Relaxed surfaces of Mn2GeC (P63/mmc)

Miller indices refer to the conventional cell with roughly a = 3.0 Å, c = 11.9 Å. A slab's termination, or an adsorbate's site, needn't be the most stable one. Unless it was free, the lattice is the bulk crystal's, which may come from another functional.

A (0001) slab with Ge beyond the crystal's formula (2 C, 3 Ge and 4 Mn atoms), relaxed in r2SCAN+rVV10:
9
Lattice="2.9479 0 0 -1.474 2.553 0 0 0 26.0916" pbc="T T F"
Ge 0 1.702 6.931
Mn 1.474 0.851 9.086
C 0 0 10.087
Mn 0 1.702 11.149
Ge 1.474 0.851 13.048
Mn 0 1.702 14.948
C 0 0 16.009
Mn 1.474 0.851 17.011
Ge 0 1.702 19.166

A (0001) slab (4 C, 4 Ge and 8 Mn atoms), relaxed in r2SCAN+rVV10:
16
Lattice="2.9479 0 0 0 5.1059 0 0 0 26.0916" pbc="T T F"
Ge 1.474 4.226 7.129
Mn 1.474 0.848 9.063
Mn 0 3.415 9.096
C 0 0.005 10.063
C 1.474 2.555 10.086
Mn 0 1.7 11.141
Mn 1.474 4.261 11.159
Ge 1.474 0.855 13.048
Ge 0 3.408 13.043
Mn 0 1.71 14.932
Mn 1.474 4.255 14.951
C 0 0.004 16.006
C 1.474 2.56 16.029
Mn 1.474 0.864 16.996
Mn 0 3.403 17.029
Ge 0 1.675 18.963
